Relaxed structures from a DFT study of an adlayer of (CH3)3CN on Si-terminated tetragonal MoSi2(112)

They can include metastable forms and reference structures, such as a clean host or a free molecule. Learned potentials proposed many of the starting structures, and made any amorphous part.

A slab (C12H27Mo32N3Si80), relaxed in rev-vdW-DF2 with the first 64 atoms held:
154
Lattice="12.8556 0 0 -0.0108 12.8556 0 0 0 27.5" pbc="T T F"
Si 0.033 0.033 6
Si 6.461 0.033 6
Si 3.244 3.247 6
Si 9.672 3.247 6
Si 0.028 6.461 6
Si 6.456 6.461 6
Si 3.239 9.675 6
Si 9.667 9.675 6
Si 4.03 0.817 6.673
Si 10.458 0.817 6.673
Si 0.814 4.031 6.673
Si 7.242 4.031 6.673
Si 4.025 7.245 6.673
Si 10.453 7.245 6.673
Si 0.808 10.459 6.673
Si 7.236 10.459 6.673
Mo 1.63 1.631 7.321
Mo 8.058 1.631 7.321
Mo 4.841 4.845 7.321
Mo 11.269 4.845 7.321
Mo 1.624 8.059 7.321
Mo 8.052 8.059 7.321
Mo 4.836 11.273 7.321
Mo 11.263 11.273 7.321
Si 5.657 2.445 7.968
Si 12.085 2.445 7.968
Si 2.44 5.659 7.968
Si 8.868 5.659 7.968
Si 5.652 8.873 7.968
Si 12.079 8.873 7.968
Si 2.435 12.087 7.968
Si 8.863 12.087 7.968
Si 0.015 0.015 8.641
Si 6.443 0.015 8.641
Si 3.226 3.229 8.641
Si 9.654 3.229 8.641
Si 0.01 6.443 8.641
Si 6.438 6.443 8.641
Si 3.221 9.657 8.641
Si 9.649 9.657 8.641
Mo 4.042 0.829 9.289
Mo 10.47 0.829 9.289
Mo 0.826 4.043 9.289
Mo 7.253 4.043 9.289
Mo 4.037 7.257 9.289
Mo 10.465 7.257 9.289
Mo 0.82 10.471 9.289
Mo 7.248 10.471 9.289
Si 1.642 1.643 9.937
Si 8.069 1.643 9.937
Si 4.853 4.857 9.937
Si 11.281 4.857 9.937
Si 1.636 8.071 9.937
Si 8.064 8.071 9.937
Si 4.847 11.285 9.937
Si 11.275 11.285 9.937
Si 5.639 2.427 10.609
Si 12.066 2.427 10.609
Si 2.422 5.641 10.609
Si 8.85 5.641 10.609
Si 5.633 8.855 10.609
Si 12.061 8.855 10.609
Si 2.417 12.069 10.609
Si 8.845 12.069 10.609
Mo 0.022 0.029 11.25
Mo 6.458 0.019 11.296
Mo 3.232 3.241 11.285
Mo 9.662 3.233 11.283
Mo 0.014 6.439 11.294
Mo 6.443 6.445 11.285
Mo 3.227 9.663 11.267
Mo 9.653 9.658 11.281
Si 10.459 0.805 11.845
Si 4.026 0.808 11.867
Si 0.81 4.043 11.88
Si 7.236 4.036 11.878
Si 4.012 7.237 11.853
Si 10.456 7.234 11.87
Si 0.807 10.46 11.88
Si 7.236 10.471 11.88
Si 1.62 1.597 12.618
Si 8.051 8.023 12.629
Si 8.064 1.589 12.656
Si 4.801 4.845 12.702
Si 11.223 4.827 12.696
Si 1.62 8.067 12.713
Si 4.807 11.267 12.733
Si 11.262 11.281 12.694
Mo 5.627 2.42 13.161
Mo 12.06 2.403 13.172
Mo 2.405 5.628 13.199
Mo 8.84 5.626 13.185
Mo 5.631 8.848 13.162
Mo 12.049 8.856 13.164
Mo 8.854 12.046 13.208
Mo 2.371 12.057 13.157
Si 0.038 0.007 13.843
Si 6.275 6.503 13.843
Si 12.683 6.509 13.844
Si 6.25 0.078 13.88
Si 3.257 3.223 13.89
Si 9.678 3.209 13.881
Si 3.201 9.683 13.863
Si 9.676 9.669 13.882
Si 10.553 0.703 14.332
Si 3.886 0.811 14.377
Si 0.918 3.774 14.36
Si 7.359 3.775 14.355
Si 3.917 7.328 14.359
Si 10.338 7.315 14.39
Si 7.338 10.217 14.37
Si 0.716 10.473 14.432
N 0.87 5.519 14.93
N 7.313 5.517 14.938
N 7.33 11.96 14.941
H 8.568 1.225 16.19
H 2.057 7.665 16.223
H 8.468 7.662 16.246
H 0.29 7.865 16.345
H 6.804 1.445 16.364
C 0.966 5.786 16.427
C 7.397 5.772 16.434
H 6.694 7.839 16.369
C 7.452 12.22 16.436
H 3.083 5.286 16.511
H 9.518 5.29 16.522
H 9.576 11.718 16.527
C 7.668 0.854 16.706
H 5.229 5.828 16.651
H 11.657 5.869 16.66
C 1.146 7.277 16.706
C 7.561 7.263 16.727
H 5.277 12.291 16.683
H 2.007 3.914 16.887
H 8.452 3.908 16.887
H 5.93 4.2 16.857
H 12.34 4.232 16.861
H 8.491 10.342 16.869
H 5.983 10.671 16.916
C 2.144 5.003 17.007
C 8.58 4.996 17.015
C 8.63 11.428 17.008
C 6.087 5.272 17.061
C 12.51 5.301 17.063
C 6.144 11.747 17.091
H 7.795 1.019 17.787
H 1.239 7.438 17.791
H 7.651 7.416 17.814
H 2.234 5.214 18.083
H 8.665 5.202 18.092
H 8.709 11.621 18.088
H 6.107 5.422 18.151
H 12.541 5.452 18.153
H 6.181 11.921 18.177

A slab (C12H27Mo32N3Si80), relaxed in rev-vdW-DF2 with the first 64 atoms held:
154
Lattice="12.8556 0 0 -0.0108 12.8556 0 0 0 27.5" pbc="T T F"
Si 0.033 0.033 6
Si 6.461 0.033 6
Si 3.244 3.247 6
Si 9.672 3.247 6
Si 0.028 6.461 6
Si 6.456 6.461 6
Si 3.239 9.675 6
Si 9.667 9.675 6
Si 4.03 0.817 6.673
Si 10.458 0.817 6.673
Si 0.814 4.031 6.673
Si 7.242 4.031 6.673
Si 4.025 7.245 6.673
Si 10.453 7.245 6.673
Si 0.808 10.459 6.673
Si 7.236 10.459 6.673
Mo 1.63 1.631 7.321
Mo 8.058 1.631 7.321
Mo 4.841 4.845 7.321
Mo 11.269 4.845 7.321
Mo 1.624 8.059 7.321
Mo 8.052 8.059 7.321
Mo 4.836 11.273 7.321
Mo 11.263 11.273 7.321
Si 5.657 2.445 7.968
Si 12.085 2.445 7.968
Si 2.44 5.659 7.968
Si 8.868 5.659 7.968
Si 5.652 8.873 7.968
Si 12.079 8.873 7.968
Si 2.435 12.087 7.968
Si 8.863 12.087 7.968
Si 0.015 0.015 8.641
Si 6.443 0.015 8.641
Si 3.226 3.229 8.641
Si 9.654 3.229 8.641
Si 0.01 6.443 8.641
Si 6.438 6.443 8.641
Si 3.221 9.657 8.641
Si 9.649 9.657 8.641
Mo 4.042 0.829 9.289
Mo 10.47 0.829 9.289
Mo 0.826 4.043 9.289
Mo 7.253 4.043 9.289
Mo 4.037 7.257 9.289
Mo 10.465 7.257 9.289
Mo 0.82 10.471 9.289
Mo 7.248 10.471 9.289
Si 1.642 1.643 9.937
Si 8.069 1.643 9.937
Si 4.853 4.857 9.937
Si 11.281 4.857 9.937
Si 1.636 8.071 9.937
Si 8.064 8.071 9.937
Si 4.847 11.285 9.937
Si 11.275 11.285 9.937
Si 5.639 2.427 10.609
Si 12.066 2.427 10.609
Si 2.422 5.641 10.609
Si 8.85 5.641 10.609
Si 5.633 8.855 10.609
Si 12.061 8.855 10.609
Si 2.417 12.069 10.609
Si 8.845 12.069 10.609
Mo 9.658 3.231 11.243
Mo 0.018 0.024 11.287
Mo 6.44 0.022 11.3
Mo 3.239 3.227 11.294
Mo 0.021 6.449 11.264
Mo 6.451 6.445 11.263
Mo 3.219 9.668 11.29
Mo 9.652 9.67 11.291
Si 4.007 0.84 11.879
Si 10.438 0.83 11.862
Si 0.814 4.027 11.883
Si 7.242 4.024 11.852
Si 4.029 7.226 11.865
Si 10.449 7.227 11.868
Si 7.254 10.45 11.881
Si 0.806 10.454 11.87
Si 4.802 11.244 12.607
Si 11.215 11.278 12.645
Si 1.61 1.612 12.736
Si 8.053 1.627 12.689
Si 4.855 4.834 12.705
Si 11.264 4.83 12.662
Si 1.607 8.022 12.697
Si 8.054 8.025 12.735
Mo 8.85 5.59 13.147
Mo 5.644 2.415 13.202
Mo 12.031 2.422 13.152
Mo 2.413 5.625 13.152
Mo 5.628 8.839 13.157
Mo 12.043 8.837 13.152
Mo 2.395 12.063 13.202
Mo 8.818 12.08 13.209
Si 9.68 3.211 13.835
Si 3.299 9.471 13.835
Si 0.003 0.027 13.882
Si 6.461 0.036 13.91
Si 3.021 3.307 13.879
Si 0.004 6.445 13.856
Si 6.476 6.422 13.857
Si 9.71 9.46 13.876
Si 0.555 10.54 14.329
Si 4.137 0.634 14.351
Si 10.437 0.84 14.373
Si 7.376 3.885 14.352
Si 0.642 4.074 14.434
Si 4.135 7.035 14.386
Si 10.443 7.106 14.393
Si 7.005 10.545 14.358
N 2.283 10.479 14.929
N 8.743 10.544 14.945
N 4.135 2.369 14.951
H 5.391 4.546 16.088
H 10.868 11.735 16.223
H 3.637 4.755 16.333
H 4.26 11.751 16.341
C 4.312 2.681 16.431
H 4.618 10.006 16.373
H 11.063 9.966 16.378
C 2.491 10.487 16.433
C 8.992 10.652 16.441
H 6.443 2.194 16.485
H 8.513 12.781 16.534
C 4.518 4.178 16.648
H 2.763 8.316 16.569
H 1.7 12.515 16.559
H 2.143 2.721 16.727
H 9.034 8.475 16.68
H 1.068 8.849 16.709
C 10.482 10.834 16.725
C 3.95 10.785 16.771
H 5.375 0.82 16.879
H 7.421 9.2 16.904
H 7.124 11.707 16.863
C 5.508 1.908 16.991
C 2.106 9.101 16.977
H 0.511 11.252 16.951
C 8.21 11.837 17.011
H 2.908 1.148 17.082
C 8.497 9.347 17.088
C 1.571 11.541 17.051
C 3.035 2.236 17.156
H 4.691 4.372 17.718
H 10.64 10.947 17.809
H 4.082 10.831 17.864
H 5.609 2.125 18.065
H 2.198 9.091 18.074
H 1.787 11.65 18.125
H 8.395 11.911 18.094
H 3.094 2.504 18.222
H 8.665 9.378 18.175

A slab (C12H27Mo32N3Si80), relaxed in rev-vdW-DF2 with the first 64 atoms held:
154
Lattice="12.8556 0 0 -0.0108 12.8556 0 0 0 27.5" pbc="T T F"
Si 0.033 0.033 6
Si 6.461 0.033 6
Si 3.244 3.247 6
Si 9.672 3.247 6
Si 0.028 6.461 6
Si 6.456 6.461 6
Si 3.239 9.675 6
Si 9.667 9.675 6
Si 4.03 0.817 6.673
Si 10.458 0.817 6.673
Si 0.814 4.031 6.673
Si 7.242 4.031 6.673
Si 4.025 7.245 6.673
Si 10.453 7.245 6.673
Si 0.808 10.459 6.673
Si 7.236 10.459 6.673
Mo 1.63 1.631 7.321
Mo 8.058 1.631 7.321
Mo 4.841 4.845 7.321
Mo 11.269 4.845 7.321
Mo 1.624 8.059 7.321
Mo 8.052 8.059 7.321
Mo 4.836 11.273 7.321
Mo 11.263 11.273 7.321
Si 5.657 2.445 7.968
Si 12.085 2.445 7.968
Si 2.44 5.659 7.968
Si 8.868 5.659 7.968
Si 5.652 8.873 7.968
Si 12.079 8.873 7.968
Si 2.435 12.087 7.968
Si 8.863 12.087 7.968
Si 0.015 0.015 8.641
Si 6.443 0.015 8.641
Si 3.226 3.229 8.641
Si 9.654 3.229 8.641
Si 0.01 6.443 8.641
Si 6.438 6.443 8.641
Si 3.221 9.657 8.641
Si 9.649 9.657 8.641
Mo 4.042 0.829 9.289
Mo 10.47 0.829 9.289
Mo 0.826 4.043 9.289
Mo 7.253 4.043 9.289
Mo 4.037 7.257 9.289
Mo 10.465 7.257 9.289
Mo 0.82 10.471 9.289
Mo 7.248 10.471 9.289
Si 1.642 1.643 9.937
Si 8.069 1.643 9.937
Si 4.853 4.857 9.937
Si 11.281 4.857 9.937
Si 1.636 8.071 9.937
Si 8.064 8.071 9.937
Si 4.847 11.285 9.937
Si 11.275 11.285 9.937
Si 5.639 2.427 10.609
Si 12.066 2.427 10.609
Si 2.422 5.641 10.609
Si 8.85 5.641 10.609
Si 5.633 8.855 10.609
Si 12.061 8.855 10.609
Si 2.417 12.069 10.609
Si 8.845 12.069 10.609
Mo 0.012 0.024 11.294
Mo 6.453 0.027 11.299
Mo 3.231 3.228 11.291
Mo 9.658 3.22 11.283
Mo 0.015 6.443 11.258
Mo 6.446 6.446 11.266
Mo 3.233 9.672 11.254
Mo 9.651 9.668 11.299
Si 4.021 0.84 11.883
Si 10.437 0.83 11.877
Si 0.81 4.03 11.869
Si 7.239 4.018 11.866
Si 4.029 7.234 11.872
Si 10.462 7.237 11.878
Si 0.809 10.454 11.865
Si 7.246 10.45 11.871
Si 4.801 11.245 12.578
Si 1.582 1.627 12.704
Si 8.031 1.617 12.704
Si 4.845 4.85 12.716
Si 11.267 4.841 12.668
Si 8.028 8.019 12.695
Si 1.639 8.067 12.702
Si 11.264 11.243 12.674
Mo 8.85 5.623 13.141
Mo 5.629 2.414 13.2
Mo 12.049 2.43 13.181
Mo 2.414 5.639 13.154
Mo 5.598 8.841 13.164
Mo 12.063 8.832 13.164
Mo 2.401 12.047 13.176
Mo 8.822 12.063 13.213
Si 3.048 3.299 13.846
Si 9.48 3.307 13.845
Si 0.022 6.453 13.845
Si 9.725 9.447 13.845
Si 0.046 0.013 13.9
Si 6.46 0.029 13.904
Si 6.411 6.483 13.864
Si 3.231 9.686 13.855
Si 10.592 0.623 14.347
Si 6.989 10.522 14.322
Si 4.119 0.574 14.357
Si 0.722 4.091 14.396
Si 7.102 4.171 14.39
Si 10.521 7.066 14.428
Si 3.845 7.319 14.405
Si 0.805 10.368 14.372
N 4.095 2.318 14.935
N 10.542 2.358 14.95
N 8.713 10.465 14.931
H 11.713 4.573 16.146
H 5.267 4.476 16.242
H 3.495 4.652 16.35
H 9.946 4.729 16.332
C 4.196 2.582 16.432
C 10.674 2.672 16.433
H 11.05 10.046 16.375
C 8.911 10.481 16.439
H 10.654 11.78 16.367
H 6.321 2.105 16.502
H 12.799 2.211 16.484
H 8.078 12.495 16.548
H 9.216 8.316 16.598
H 2.034 2.639 16.678
H 8.509 2.69 16.689
C 4.357 4.074 16.715
C 10.832 4.172 16.67
H 7.51 8.823 16.708
C 10.362 10.803 16.783
H 5.258 0.721 16.883
H 11.759 0.831 16.916
H 2.735 1.009 16.874
H 6.914 11.209 16.949
H 9.273 1.111 17.025
C 5.387 1.811 17.004
C 11.877 1.923 17.007
C 8.54 9.094 16.987
C 7.968 11.522 17.047
C 2.895 2.08 17.076
C 9.392 2.197 17.126
H 10.963 4.358 17.747
H 4.439 4.233 17.802
H 10.492 10.837 17.875
H 5.481 2.022 18.08
H 11.986 2.163 18.075
H 8.616 9.096 18.085
H 8.182 11.644 18.12
H 2.93 2.231 18.165
H 9.429 2.442 18.198

A slab (C16H36Mo32N4Si80), relaxed in rev-vdW-DF2 with the first 64 atoms held:
168
Lattice="12.8556 0 0 -0.0108 12.8556 0 0 0 27.5" pbc="T T F"
Si 0.033 0.033 6
Si 6.461 0.033 6
Si 3.244 3.247 6
Si 9.672 3.247 6
Si 0.028 6.461 6
Si 6.456 6.461 6
Si 3.239 9.675 6
Si 9.667 9.675 6
Si 4.03 0.817 6.673
Si 10.458 0.817 6.673
Si 0.814 4.031 6.673
Si 7.242 4.031 6.673
Si 4.025 7.245 6.673
Si 10.453 7.245 6.673
Si 0.808 10.459 6.673
Si 7.236 10.459 6.673
Mo 1.63 1.631 7.321
Mo 8.058 1.631 7.321
Mo 4.841 4.845 7.321
Mo 11.269 4.845 7.321
Mo 1.624 8.059 7.321
Mo 8.052 8.059 7.321
Mo 4.836 11.273 7.321
Mo 11.263 11.273 7.321
Si 5.657 2.445 7.968
Si 12.085 2.445 7.968
Si 2.44 5.659 7.968
Si 8.868 5.659 7.968
Si 5.652 8.873 7.968
Si 12.079 8.873 7.968
Si 2.435 12.087 7.968
Si 8.863 12.087 7.968
Si 0.015 0.015 8.641
Si 6.443 0.015 8.641
Si 3.226 3.229 8.641
Si 9.654 3.229 8.641
Si 0.01 6.443 8.641
Si 6.438 6.443 8.641
Si 3.221 9.657 8.641
Si 9.649 9.657 8.641
Mo 4.042 0.829 9.289
Mo 10.47 0.829 9.289
Mo 0.826 4.043 9.289
Mo 7.253 4.043 9.289
Mo 4.037 7.257 9.289
Mo 10.465 7.257 9.289
Mo 0.82 10.471 9.289
Mo 7.248 10.471 9.289
Si 1.642 1.643 9.937
Si 8.069 1.643 9.937
Si 4.853 4.857 9.937
Si 11.281 4.857 9.937
Si 1.636 8.071 9.937
Si 8.064 8.071 9.937
Si 4.847 11.285 9.937
Si 11.275 11.285 9.937
Si 5.639 2.427 10.609
Si 12.066 2.427 10.609
Si 2.422 5.641 10.609
Si 8.85 5.641 10.609
Si 5.633 8.855 10.609
Si 12.061 8.855 10.609
Si 2.417 12.069 10.609
Si 8.845 12.069 10.609
Mo 0.022 0.019 11.29
Mo 6.45 0.019 11.291
Mo 3.231 3.232 11.285
Mo 9.659 3.232 11.285
Mo 0.017 6.447 11.29
Mo 6.445 6.447 11.291
Mo 3.226 9.66 11.285
Mo 9.654 9.66 11.285
Si 4.027 0.802 11.861
Si 10.454 0.803 11.862
Si 0.81 4.042 11.88
Si 7.238 4.042 11.88
Si 4.021 7.23 11.862
Si 10.449 7.23 11.862
Si 0.805 10.469 11.879
Si 7.233 10.47 11.88
Si 1.629 1.592 12.635
Si 8.057 1.593 12.635
Si 1.624 8.02 12.634
Si 8.052 8.02 12.636
Si 4.802 4.843 12.7
Si 11.23 4.843 12.7
Si 4.796 11.271 12.7
Si 11.225 11.27 12.7
Mo 5.637 2.426 13.161
Mo 12.066 2.426 13.161
Mo 2.409 5.623 13.192
Mo 8.837 5.623 13.192
Mo 5.632 8.854 13.161
Mo 12.06 8.853 13.161
Mo 2.402 12.051 13.191
Mo 8.833 12.051 13.193
Si 6.261 0.075 13.861
Si 12.689 0.074 13.858
Si 3.257 3.224 13.888
Si 9.685 3.223 13.889
Si 6.256 6.503 13.86
Si 12.684 6.502 13.86
Si 3.252 9.652 13.888
Si 9.68 9.65 13.89
Si 3.952 0.838 14.377
Si 10.381 0.84 14.378
Si 0.927 3.782 14.37
Si 7.353 3.783 14.37
Si 3.946 7.268 14.377
Si 10.377 7.265 14.38
Si 0.921 10.209 14.369
Si 7.348 10.212 14.371
N 0.888 5.526 14.943
N 7.315 5.526 14.943
N 0.88 11.952 14.942
N 7.31 11.955 14.944
H 2.072 1.232 16.235
H 8.513 1.23 16.238
H 2.072 7.661 16.233
H 8.497 7.662 16.234
H 0.301 1.423 16.373
H 6.742 1.434 16.359
C 0.987 5.782 16.438
C 7.412 5.784 16.439
H 0.301 7.854 16.37
H 6.726 7.856 16.364
C 0.978 12.206 16.438
C 7.404 12.213 16.44
H 3.105 5.276 16.509
H 9.53 5.283 16.515
H 3.098 11.705 16.51
H 9.518 11.698 16.518
C 1.166 0.841 16.727
C 7.6 0.848 16.723
H 5.246 5.859 16.678
H 11.677 5.856 16.68
C 1.165 7.272 16.725
C 7.589 7.275 16.723
H 5.239 12.308 16.683
H 11.669 12.274 16.675
H 2.026 3.911 16.903
H 8.454 3.915 16.906
H 5.936 4.225 16.877
H 12.368 4.223 16.877
H 2.021 10.337 16.9
H 8.433 10.339 16.913
H 12.364 10.643 16.873
H 5.914 10.666 16.87
C 2.169 4.999 17.015
C 8.593 5.004 17.018
C 2.161 11.425 17.014
C 8.58 11.427 17.022
C 6.103 5.295 17.079
C 12.535 5.293 17.08
C 6.091 11.734 17.078
C 12.527 11.713 17.077
H 1.266 0.997 17.812
H 7.692 1.009 17.809
H 1.266 7.429 17.81
H 7.686 7.434 17.809
H 2.268 5.218 18.089
H 8.688 5.223 18.093
H 2.259 11.641 18.089
H 8.677 11.65 18.096
H 6.136 5.445 18.169
H 12.569 5.442 18.17
H 6.127 11.877 18.169
H 12.559 11.861 18.168

A slab (C16H36Mo32N4Si80), relaxed in rev-vdW-DF2 with the first 64 atoms held:
168
Lattice="12.8556 0 0 -0.0108 12.8556 0 0 0 27.5" pbc="T T F"
Si 0.033 0.033 6
Si 6.461 0.033 6
Si 3.244 3.247 6
Si 9.672 3.247 6
Si 0.028 6.461 6
Si 6.456 6.461 6
Si 3.239 9.675 6
Si 9.667 9.675 6
Si 4.03 0.817 6.673
Si 10.458 0.817 6.673
Si 0.814 4.031 6.673
Si 7.242 4.031 6.673
Si 4.025 7.245 6.673
Si 10.453 7.245 6.673
Si 0.808 10.459 6.673
Si 7.236 10.459 6.673
Mo 1.63 1.631 7.321
Mo 8.058 1.631 7.321
Mo 4.841 4.845 7.321
Mo 11.269 4.845 7.321
Mo 1.624 8.059 7.321
Mo 8.052 8.059 7.321
Mo 4.836 11.273 7.321
Mo 11.263 11.273 7.321
Si 5.657 2.445 7.968
Si 12.085 2.445 7.968
Si 2.44 5.659 7.968
Si 8.868 5.659 7.968
Si 5.652 8.873 7.968
Si 12.079 8.873 7.968
Si 2.435 12.087 7.968
Si 8.863 12.087 7.968
Si 0.015 0.015 8.641
Si 6.443 0.015 8.641
Si 3.226 3.229 8.641
Si 9.654 3.229 8.641
Si 0.01 6.443 8.641
Si 6.438 6.443 8.641
Si 3.221 9.657 8.641
Si 9.649 9.657 8.641
Mo 4.042 0.829 9.289
Mo 10.47 0.829 9.289
Mo 0.826 4.043 9.289
Mo 7.253 4.043 9.289
Mo 4.037 7.257 9.289
Mo 10.465 7.257 9.289
Mo 0.82 10.471 9.289
Mo 7.248 10.471 9.289
Si 1.642 1.643 9.937
Si 8.069 1.643 9.937
Si 4.853 4.857 9.937
Si 11.281 4.857 9.937
Si 1.636 8.071 9.937
Si 8.064 8.071 9.937
Si 4.847 11.285 9.937
Si 11.275 11.285 9.937
Si 5.639 2.427 10.609
Si 12.066 2.427 10.609
Si 2.422 5.641 10.609
Si 8.85 5.641 10.609
Si 5.633 8.855 10.609
Si 12.061 8.855 10.609
Si 2.417 12.069 10.609
Si 8.845 12.069 10.609
Mo 0.012 0.025 11.307
Mo 6.44 0.025 11.307
Mo 3.232 3.222 11.284
Mo 9.659 3.222 11.284
Mo 0.019 6.443 11.264
Mo 6.447 6.443 11.264
Mo 3.225 9.672 11.289
Mo 9.653 9.672 11.289
Si 4.003 0.841 11.88
Si 10.431 0.841 11.88
Si 0.813 4.02 11.869
Si 7.241 4.02 11.87
Si 4.029 7.227 11.873
Si 10.457 7.227 11.874
Si 0.819 10.449 11.872
Si 7.247 10.449 11.872
Si 4.793 11.245 12.61
Si 11.221 11.245 12.61
Si 1.601 1.623 12.71
Si 8.029 1.623 12.711
Si 4.842 4.835 12.671
Si 11.27 4.835 12.671
Si 1.618 8.022 12.705
Si 8.046 8.022 12.705
Mo 2.426 5.618 13.134
Mo 8.854 5.618 13.134
Mo 5.625 2.427 13.188
Mo 12.054 2.428 13.189
Mo 5.624 8.836 13.15
Mo 12.052 8.836 13.15
Mo 2.391 12.072 13.218
Mo 8.819 12.072 13.218
Si 0.03 0.03 13.917
Si 6.459 0.03 13.916
Si 3.046 3.304 13.86
Si 9.473 3.304 13.86
Si 0.011 6.451 13.853
Si 6.439 6.45 13.854
Si 3.286 9.434 13.854
Si 9.714 9.435 13.854
Si 0.572 10.524 14.332
Si 6.999 10.525 14.331
Si 4.147 0.639 14.354
Si 10.575 0.64 14.355
Si 0.737 4.093 14.399
Si 7.165 4.091 14.399
Si 4.05 7.09 14.425
Si 10.475 7.091 14.426
N 2.297 10.477 14.939
N 8.724 10.479 14.938
N 4.126 2.371 14.959
N 10.554 2.374 14.96
H 5.314 4.587 16.147
H 11.743 4.592 16.145
H 3.548 4.737 16.339
H 9.977 4.741 16.337
C 4.283 2.682 16.441
C 10.712 2.687 16.441
H 4.622 10.029 16.381
H 11.047 10.029 16.382
C 2.496 10.499 16.443
C 8.921 10.502 16.443
H 4.258 11.773 16.354
H 10.685 11.773 16.357
H 6.412 2.227 16.463
H 12.842 2.23 16.463
H 1.68 12.52 16.546
H 8.113 12.527 16.542
H 2.785 8.332 16.622
H 9.2 8.334 16.619
H 2.123 2.693 16.734
H 8.553 2.699 16.738
C 4.437 4.184 16.675
C 10.866 4.189 16.674
H 1.083 8.852 16.719
H 7.5 8.863 16.726
C 3.952 10.805 16.784
C 10.378 10.805 16.785
H 5.379 0.845 16.91
H 11.807 0.851 16.912
C 5.497 1.938 16.998
C 11.927 1.943 16.999
C 2.114 9.118 17.002
C 8.535 9.123 17.004
H 0.51 11.247 16.959
H 6.937 11.258 16.954
C 7.995 11.559 17.049
H 2.897 1.116 17.055
H 9.328 1.122 17.06
C 1.567 11.552 17.052
C 3.014 2.203 17.156
C 9.445 2.209 17.158
H 4.572 4.372 17.752
H 11.001 4.379 17.75
H 4.084 10.848 17.876
H 10.509 10.848 17.877
H 5.619 2.18 18.065
H 12.049 2.186 18.066
H 2.183 9.128 18.101
H 8.61 9.133 18.102
H 1.787 11.677 18.123
H 8.213 11.684 18.12
H 3.069 2.446 18.228
H 9.502 2.454 18.23
